Relaxed structures: P-4m2 InGaP2(100) [zincblende (110)] on P4mm BaTiO3(110)

1 cell of InGaP2(100) on 1 of BaTiO3(110), with [010] along [001]; the film is strained by +1.3% and −1.5% in the plane and +0.5% along its normal. The learned potential PET-MAD placed the film on the substrate, for up to three pairs of terminations. DFT then relaxed up to 6 Å on each side of the interface, with the rest of the substrate held and the rest of the film rigid, and the same atoms of each slab alone.

The strained slab of P-4m2 InGaP2(100) [zincblende (110)] alone (6 Ga, 6 In and 12 P atoms), relaxed in r2SCAN+rVV10:
24
Lattice="4.0379 0 0 0 5.6231 0 0 0 35.84" pbc="T T F"
P 3.896 3.937 6.684
Ga 1.877 2.92 7.398
In 3.897 5.339 8.833
P 1.879 1.234 9.019
P 3.896 3.853 10.926
Ga 1.877 2.563 11
P 1.876 1.255 12.967
In 3.893 5.356 12.967
Ga 1.873 2.542 14.969
P 3.894 3.818 14.969
P 1.876 1.255 16.971
In 3.893 5.356 16.971
Ga 1.873 2.542 18.972
P 3.894 3.818 18.972
P 1.876 1.255 20.974
In 3.893 5.356 20.974
Ga 1.873 2.542 22.975
P 3.894 3.818 22.975
P 1.878 1.275 24.983
In 3.896 5.368 24.951
Ga 1.881 2.552 27.018
P 3.9 3.838 26.991
In 3.894 0.132 28.589
P 1.877 1.465 29.139

The interface (7 Ba, 6 Ga, 6 In, 21 O, 12 P and 7 Ti atoms), relaxed in r2SCAN+rVV10:
59
Lattice="4.0379 0 0 0 5.6231 0 0 0 57.6" pbc="T T F"
O 1.973 1.396 7.071
Ba 4.036 5.618 8.093
Ti 2.059 2.592 8.335
O 3.964 2.929 8.254
O 1.956 4.353 9.578
O 1.985 1.456 9.742
Ti 2.103 5.542 11.048
O 3.947 5.612 11.046
Ba 0.016 2.79 11.091
O 1.974 1.406 12.474
O 1.974 4.217 12.474
Ba 0.013 0 13.879
Ti 2.087 2.812 13.879
O 3.953 2.812 13.879
O 1.974 1.406 15.285
O 1.974 4.217 15.285
Ti 2.087 0 16.691
O 3.953 0 16.691
Ba 0.013 2.812 16.691
O 1.974 1.406 18.097
O 1.974 4.217 18.097
Ba 0.013 0 19.503
Ti 2.087 2.812 19.503
O 3.953 2.812 19.503
O 1.968 1.445 20.893
O 1.977 4.241 20.948
O 3.937 0.034 22.326
Ba 0.017 2.832 22.276
Ti 2.108 5.595 22.336
O 1.976 1.503 23.654
O 1.939 4.419 23.842
Ti 2.095 2.74 24.964
O 3.941 2.946 24.987
Ba 4.037 0.107 25.407
O 1.941 1.641 26.402
P 3.89 4.088 28.185
In 1.874 2.601 28.384
P 1.873 0.898 30.222
Ga 3.892 5.231 30.23
In 1.877 2.447 32.23
P 3.896 3.97 32.251
P 1.881 0.916 34.242
Ga 3.899 5.264 34.241
In 1.881 2.454 36.243
P 3.901 3.977 36.243
P 1.881 0.916 38.245
Ga 3.899 5.264 38.244
In 1.881 2.454 40.246
P 3.901 3.977 40.247
P 1.881 0.916 42.248
Ga 3.899 5.264 42.247
In 1.881 2.454 44.25
P 3.901 3.977 44.25
Ga 3.903 5.288 46.215
P 1.885 0.953 46.283
P 3.907 3.962 48.196
In 1.889 2.448 48.369
Ga 3.9 0.008 49.827
P 1.883 1.038 50.518

The strained slab of P-4m2 InGaP2(100) [zincblende (110)] alone (6 Ga, 6 In and 12 P atoms), relaxed in r2SCAN+rVV10:
24
Lattice="4.0379 0 0 0 5.6231 0 0 0 35.84" pbc="T T F"
P 3.902 4.183 6.699
In 1.883 2.844 7.244
P 1.885 0.926 8.842
Ga 3.904 5.257 8.811
In 1.885 2.464 10.876
P 3.904 3.993 10.857
P 1.884 0.917 12.864
Ga 3.902 5.265 12.864
In 1.884 2.455 14.866
P 3.904 3.978 14.866
P 1.884 0.917 16.867
Ga 3.902 5.265 16.867
In 1.884 2.455 18.869
P 3.904 3.978 18.869
P 1.884 0.917 20.87
Ga 3.902 5.265 20.87
In 1.884 2.455 22.872
P 3.904 3.978 22.872
Ga 3.906 5.289 24.837
P 1.888 0.954 24.906
P 3.91 3.963 26.818
In 1.892 2.449 26.992
Ga 3.903 0.009 28.449
P 1.886 1.039 29.14
